Relaxed structures from a DFT study of CCHCHC adsorbed on Rh(111) precovered with 6.0 O per nm²

They can include metastable forms and reference structures, such as a clean host or a free molecule. Learned potentials proposed many of the starting structures, and made any amorphous part.

A slab (C4H2O6Rh64), relaxed in rev-vdW-DF2 with the first 32 atoms held:
76
Lattice="10.7803 0 0 -5.3901 9.336 0 0 0 22.5" pbc="T T F"
Rh 0 1.556 6
Rh 2.695 1.556 6
Rh 5.39 1.556 6
Rh 8.085 1.556 6
Rh -1.347 3.89 6
Rh 1.347 3.89 6
Rh 4.043 3.89 6
Rh 6.738 3.89 6
Rh -2.695 6.224 6
Rh 0 6.224 6
Rh 2.695 6.224 6
Rh 5.39 6.224 6
Rh -4.043 8.558 6
Rh -1.348 8.558 6
Rh 1.348 8.558 6
Rh 4.043 8.558 6
Rh 1.347 0.778 8.2
Rh 4.043 0.778 8.2
Rh 6.738 0.778 8.2
Rh 9.433 0.778 8.2
Rh 0 3.112 8.2
Rh 2.695 3.112 8.2
Rh 5.39 3.112 8.2
Rh 8.085 3.112 8.2
Rh -1.347 5.446 8.2
Rh 1.347 5.446 8.2
Rh 4.043 5.446 8.2
Rh 6.738 5.446 8.2
Rh -2.695 7.78 8.2
Rh 0 7.78 8.2
Rh 2.695 7.78 8.2
Rh 5.39 7.78 8.2
Rh 8.088 0.01 10.333
Rh 5.39 4.66 10.339
Rh -2.691 9.328 10.334
Rh 5.393 0.009 10.355
Rh 10.77 0.004 10.38
Rh -1.343 2.334 10.417
Rh 1.358 2.334 10.369
Rh 4.035 2.33 10.375
Rh 6.737 2.333 10.41
Rh 8.093 4.648 10.392
Rh 0.007 4.673 10.367
Rh 2.693 4.673 10.408
Rh -4.026 7.003 10.377
Rh -1.343 7.001 10.392
Rh 1.343 7 10.358
Rh 4.058 6.991 10.366
Rh 5.42 6.247 12.549
Rh 8.111 1.553 12.646
Rh 1.412 3.883 12.614
Rh 3.996 3.881 12.617
Rh 2.79 6.179 12.595
Rh -2.694 6.304 12.634
Rh -4.057 8.542 12.572
Rh 4.081 8.511 12.571
Rh -1.337 8.557 12.558
Rh 1.351 8.592 12.558
Rh -0.003 1.548 12.655
Rh 2.695 1.519 12.716
Rh 5.393 1.552 12.677
Rh -1.341 3.885 12.7
Rh 6.738 3.881 12.702
Rh 0.049 6.276 12.732
C 1.459 7.066 13.831
C 2.708 9.329 13.825
O 1.303 0.653 13.885
O 4.076 0.66 13.885
O 0.097 3.139 13.875
O 5.306 3.151 13.88
O -1.35 5.496 13.887
O 6.674 5.538 13.868
C 2.544 7.106 14.749
C 3.267 8.373 14.723
H 2.721 6.352 15.52
H 4.035 8.614 15.463

A slab (C4H2O6Rh64), relaxed in rev-vdW-DF2 with the first 32 atoms held:
76
Lattice="10.7803 0 0 -5.3901 9.336 0 0 0 22.5" pbc="T T F"
Rh 0 1.556 6
Rh 2.695 1.556 6
Rh 5.39 1.556 6
Rh 8.085 1.556 6
Rh -1.347 3.89 6
Rh 1.347 3.89 6
Rh 4.043 3.89 6
Rh 6.738 3.89 6
Rh -2.695 6.224 6
Rh 0 6.224 6
Rh 2.695 6.224 6
Rh 5.39 6.224 6
Rh -4.043 8.558 6
Rh -1.348 8.558 6
Rh 1.348 8.558 6
Rh 4.043 8.558 6
Rh 1.347 0.778 8.2
Rh 4.043 0.778 8.2
Rh 6.738 0.778 8.2
Rh 9.433 0.778 8.2
Rh 0 3.112 8.2
Rh 2.695 3.112 8.2
Rh 5.39 3.112 8.2
Rh 8.085 3.112 8.2
Rh -1.347 5.446 8.2
Rh 1.347 5.446 8.2
Rh 4.043 5.446 8.2
Rh 6.738 5.446 8.2
Rh -2.695 7.78 8.2
Rh 0 7.78 8.2
Rh 2.695 7.78 8.2
Rh 5.39 7.78 8.2
Rh 2.698 0.01 10.346
Rh -0.014 4.673 10.336
Rh 5.39 4.665 10.343
Rh -1.363 6.998 10.327
Rh 1.348 6.993 10.345
Rh 8.085 0.019 10.369
Rh -1.339 2.331 10.364
Rh 1.346 2.33 10.352
Rh 6.73 2.342 10.352
Rh 4.039 2.351 10.431
Rh 2.706 4.678 10.362
Rh -4.042 7.005 10.386
Rh 4.053 6.996 10.353
Rh -5.386 9.329 10.406
Rh 0.007 9.334 10.402
Rh 8.086 4.655 10.451
Rh 1.323 3.9 12.542
Rh -0.033 1.497 12.644
Rh 5.311 1.484 12.586
Rh 2.676 1.558 12.591
Rh 8.082 1.561 12.63
Rh 5.402 6.221 12.565
Rh -2.69 6.254 12.556
Rh -0.015 6.25 12.563
Rh -1.309 8.536 12.621
Rh 1.329 8.531 12.594
Rh 4.006 8.504 12.585
Rh 6.743 3.915 12.707
Rh 2.683 6.237 12.652
Rh -4.065 8.538 12.719
Rh -1.352 3.919 12.758
Rh 4.009 3.873 12.799
O 6.59 2.213 13.832
O 1.401 0.841 13.895
O 9.429 2.274 13.919
C 2.553 4.633 13.89
C 0.049 4.776 13.86
O 5.43 4.806 13.918
O -2.612 7.717 13.887
O 2.66 7.846 13.9
C 0.612 4.921 15.176
C 1.99 4.852 15.196
H 2.603 5.019 16.086
H 0 5.135 16.056

A slab (C4H2O6Rh64), relaxed in rev-vdW-DF2 with the first 32 atoms held:
76
Lattice="10.7803 0 0 -5.3901 9.336 0 0 0 22.5" pbc="T T F"
Rh 0 1.556 6
Rh 2.695 1.556 6
Rh 5.39 1.556 6
Rh 8.085 1.556 6
Rh -1.347 3.89 6
Rh 1.347 3.89 6
Rh 4.043 3.89 6
Rh 6.738 3.89 6
Rh -2.695 6.224 6
Rh 0 6.224 6
Rh 2.695 6.224 6
Rh 5.39 6.224 6
Rh -4.043 8.558 6
Rh -1.348 8.558 6
Rh 1.348 8.558 6
Rh 4.043 8.558 6
Rh 1.347 0.778 8.2
Rh 4.043 0.778 8.2
Rh 6.738 0.778 8.2
Rh 9.433 0.778 8.2
Rh 0 3.112 8.2
Rh 2.695 3.112 8.2
Rh 5.39 3.112 8.2
Rh 8.085 3.112 8.2
Rh -1.347 5.446 8.2
Rh 1.347 5.446 8.2
Rh 4.043 5.446 8.2
Rh 6.738 5.446 8.2
Rh -2.695 7.78 8.2
Rh 0 7.78 8.2
Rh 2.695 7.78 8.2
Rh 5.39 7.78 8.2
Rh 8.082 0.002 10.341
Rh 1.345 2.342 10.332
Rh 5.39 4.661 10.341
Rh -2.69 9.334 10.331
Rh 5.379 0.002 10.361
Rh 4.032 2.324 10.363
Rh 6.745 2.332 10.386
Rh 9.435 2.328 10.414
Rh 0.003 4.674 10.363
Rh 2.693 4.673 10.406
Rh 8.088 4.657 10.417
Rh -4.032 7.003 10.393
Rh -1.345 6.994 10.376
Rh 1.337 7 10.366
Rh 4.057 6.989 10.371
Rh 5.389 9.332 10.409
Rh 2.69 1.549 12.586
Rh 5.334 1.529 12.568
Rh 8.107 1.535 12.639
Rh 3.981 3.832 12.606
Rh 1.392 3.893 12.595
Rh 2.788 6.175 12.598
Rh 5.388 6.207 12.568
Rh 4.086 8.496 12.585
Rh -1.317 8.602 12.576
Rh 1.307 8.599 12.573
Rh 0.003 1.545 12.659
Rh -1.351 3.844 12.697
Rh 6.71 3.814 12.714
Rh -2.685 6.207 12.749
Rh 0.061 6.239 12.729
Rh -4.052 8.573 12.671
C 1.449 7.065 13.827
O -2.611 7.867 13.849
C 2.692 9.317 13.823
O 1.403 0.819 13.874
O 5.264 3.012 13.88
O 0.092 3.129 13.867
O -1.284 5.404 13.914
O 6.592 5.441 13.882
C 2.533 7.094 14.745
C 3.257 8.361 14.72
H 2.706 6.339 15.517
H 4.022 8.603 15.464

A slab (C4H2O6Rh64), relaxed in rev-vdW-DF2 with the first 32 atoms held:
76
Lattice="10.7803 0 0 -5.3901 9.336 0 0 0 22.5" pbc="T T F"
Rh 0 1.556 6
Rh 2.695 1.556 6
Rh 5.39 1.556 6
Rh 8.085 1.556 6
Rh -1.347 3.89 6
Rh 1.347 3.89 6
Rh 4.043 3.89 6
Rh 6.738 3.89 6
Rh -2.695 6.224 6
Rh 0 6.224 6
Rh 2.695 6.224 6
Rh 5.39 6.224 6
Rh -4.043 8.558 6
Rh -1.348 8.558 6
Rh 1.348 8.558 6
Rh 4.043 8.558 6
Rh 1.347 0.778 8.2
Rh 4.043 0.778 8.2
Rh 6.738 0.778 8.2
Rh 9.433 0.778 8.2
Rh 0 3.112 8.2
Rh 2.695 3.112 8.2
Rh 5.39 3.112 8.2
Rh 8.085 3.112 8.2
Rh -1.347 5.446 8.2
Rh 1.347 5.446 8.2
Rh 4.043 5.446 8.2
Rh 6.738 5.446 8.2
Rh -2.695 7.78 8.2
Rh 0 7.78 8.2
Rh 2.695 7.78 8.2
Rh 5.39 7.78 8.2
Rh 1.339 6.999 10.319
Rh 2.69 0.011 10.372
Rh 5.379 0.006 10.351
Rh 8.082 0.007 10.357
Rh 1.35 2.322 10.368
Rh 4.052 2.344 10.357
Rh 9.43 2.325 10.35
Rh -2.688 4.664 10.37
Rh -0.008 4.657 10.422
Rh 2.689 4.676 10.358
Rh 5.392 4.655 10.357
Rh -1.345 7.01 10.39
Rh 4.059 6.995 10.353
Rh 6.741 6.99 10.366
Rh 5.381 9.322 10.406
Rh 6.754 2.336 10.453
Rh 1.357 3.881 12.545
Rh 0.017 1.515 12.564
Rh 5.379 1.532 12.565
Rh -2.628 6.235 12.638
Rh 0.043 6.191 12.636
Rh 2.736 6.229 12.554
Rh 5.393 6.201 12.56
Rh -4.075 8.546 12.61
Rh 1.292 8.545 12.564
Rh 4.106 8.484 12.62
Rh 2.665 1.576 12.721
Rh 6.689 3.847 12.714
Rh -1.299 3.89 12.656
Rh 4.025 3.908 12.699
Rh -1.384 8.569 12.685
Rh 8.069 1.52 12.784
C 1.369 6.987 13.824
C 2.633 9.204 13.832
O 4.13 0.826 13.897
O -1.187 2.293 13.89
O 2.588 3.196 13.915
O -2.683 4.671 13.855
O 5.338 4.777 13.915
O -2.808 7.785 13.899
C 2.478 6.99 14.719
C 3.189 8.265 14.744
H 2.677 6.2 15.449
H 3.925 8.509 15.515

A slab (C4H2O6Rh64), relaxed in rev-vdW-DF2 with the first 32 atoms held:
76
Lattice="10.7803 0 0 -5.3901 9.336 0 0 0 22.5" pbc="T T F"
Rh 0 1.556 6
Rh 2.695 1.556 6
Rh 5.39 1.556 6
Rh 8.085 1.556 6
Rh -1.347 3.89 6
Rh 1.347 3.89 6
Rh 4.043 3.89 6
Rh 6.738 3.89 6
Rh -2.695 6.224 6
Rh 0 6.224 6
Rh 2.695 6.224 6
Rh 5.39 6.224 6
Rh -4.043 8.558 6
Rh -1.348 8.558 6
Rh 1.348 8.558 6
Rh 4.043 8.558 6
Rh 1.347 0.778 8.2
Rh 4.043 0.778 8.2
Rh 6.738 0.778 8.2
Rh 9.433 0.778 8.2
Rh 0 3.112 8.2
Rh 2.695 3.112 8.2
Rh 5.39 3.112 8.2
Rh 8.085 3.112 8.2
Rh -1.347 5.446 8.2
Rh 1.347 5.446 8.2
Rh 4.043 5.446 8.2
Rh 6.738 5.446 8.2
Rh -2.695 7.78 8.2
Rh 0 7.78 8.2
Rh 2.695 7.78 8.2
Rh 5.39 7.78 8.2
Rh 2.695 0.001 10.348
Rh -1.345 7.009 10.336
Rh 1.346 7.003 10.346
Rh 8.074 0.011 10.364
Rh 10.768 0.004 10.396
Rh 1.356 2.33 10.354
Rh 4.043 2.334 10.352
Rh 6.728 2.329 10.385
Rh 9.428 2.322 10.355
Rh -2.675 4.656 10.379
Rh 0.003 4.679 10.406
Rh 2.7 4.665 10.419
Rh 5.402 4.658 10.358
Rh -4.031 7 10.379
Rh 4.05 7.002 10.357
Rh -0.028 9.334 10.394
Rh -2.673 6.219 12.53
Rh 5.365 1.543 12.573
Rh 0.021 1.552 12.582
Rh 1.342 3.873 12.576
Rh 6.762 3.935 12.627
Rh 2.745 6.203 12.57
Rh 5.423 6.245 12.559
Rh -4.091 8.548 12.572
Rh 4.098 8.523 12.604
Rh 1.314 8.583 12.583
Rh 2.693 1.561 12.678
Rh -1.318 3.858 12.701
Rh 4.032 3.904 12.691
Rh 0.018 6.212 12.749
Rh 8.053 1.542 12.773
Rh -1.372 8.535 12.755
C 1.447 7.031 13.826
O 4.105 2.303 13.877
O 0.116 3.048 13.889
O 8.05 3.15 13.931
O 5.399 4.806 13.877
O -1.476 6.874 13.91
O -2.867 9.306 13.882
C 2.686 9.263 13.851
C 2.541 7.037 14.732
C 3.255 8.31 14.742
H 2.733 6.255 15.472
H 4.007 8.548 15.499
